Relaxed point defects in NdPdP (P63/mmc)

Each is one defect in a periodic cell, named by the atoms that it adds and removes. Nearby atoms may have rearranged, and its site needn't be the most stable one. Unless it was free, the lattice is the bulk crystal's, which may come from another functional.

One interstitial S atom (Nd24P24Pd24S), relaxed in r2SCAN with the lattice free:
73
Lattice="-4.2129 -7.2969 7.9862 -8.4257 0 -7.9862 4.2129 -7.2968 -7.9862" pbc="T T T"
Nd -4.211 -7.464 -12.051
P -4.211 -4.852 -11.19
Pd -6.224 -6.014 -10.072
Pd -2.199 -6.014 -10.072
Pd -4.211 -9.796 -9.988
P -6.27 -8.478 -9.954
P -2.151 -8.476 -9.922
S -4.211 -4.852 -8.477
Nd -6.363 -10.987 -7.988
Nd -0.055 -7.258 -8.013
Nd -8.373 -7.249 -8.013
Nd -4.211 -7.469 -7.926
Nd -6.477 -3.545 -7.926
P -6.315 -13.377 -6.149
P -8.416 -9.709 -6.149
P 2.097 -6.065 -6.149
Pd -4.205 -12.176 -6.015
P -4.169 -9.738 -5.993
P 0.002 -9.716 -5.974
Pd -6.303 -8.511 -5.988
Pd -2.081 -8.496 -5.953
Pd 2.082 -8.493 -6.015
Pd -8.432 -4.875 -5.953
Pd -4.211 -4.852 -5.999
Pd 0.003 -4.835 -5.988
P -8.463 -2.446 -5.993
Pd -6.334 -1.212 -5.988
Pd -8.424 -12.149 -5.804
P -6.341 -6.093 -5.802
P -2.073 -6.076 -5.802
P -4.221 -2.388 -5.802
Nd -6.162 -10.843 -4.065
Nd -4.274 -14.531 -3.954
Nd -2.083 -10.917 -3.981
Nd -8.437 -7.365 -3.954
Nd 0.077 -7.256 -3.954
Nd -4.188 -7.232 -3.964
Nd -10.528 -3.663 -3.981
Nd -6.284 -3.683 -3.964
Nd -2.162 -3.642 -3.964
P 0.002 -12.149 -2.053
Pd -8.424 -9.826 -2.086
Pd -2.14 -13.336 -2.005
P -4.255 -12.119 -1.968
Pd -4.143 -9.677 -2.002
Pd 0.045 -9.702 -2.005
P -10.535 -8.554 -1.968
P -2.06 -8.476 -1.978
Pd -10.539 -6.114 -2.005
Pd -6.311 -6.115 -1.985
Pd -2.068 -6.04 -1.985
P -8.426 -4.904 -1.978
Pd -4.254 -2.403 -1.985
Pd -0.067 -2.38 -2.002
P -2.149 -1.177 -1.978
P -6.316 -8.554 -1.936
P -4.211 -4.852 -1.917
P 0.046 -4.825 -1.936
Nd -0.022 -14.516 -0.002
Nd -2.036 -10.945 -0.002
Nd -8.419 -7.347 -0.027
Nd -4.186 -7.271 0.006
Nd -6.318 -3.665 0.006
Nd -2.129 -3.622 0.006
Nd -6.159 -10.841 0.06
P -4.214 -9.67 1.993
Pd -6.334 -8.483 2.033
Pd -2.085 -8.482 1.971
P -6.319 -6.069 2.013
P -2.104 -6.069 2.013
Pd -4.211 -4.852 2.005
Nd -2.261 -10.844 3.922
Nd -4.236 -7.274 4.005
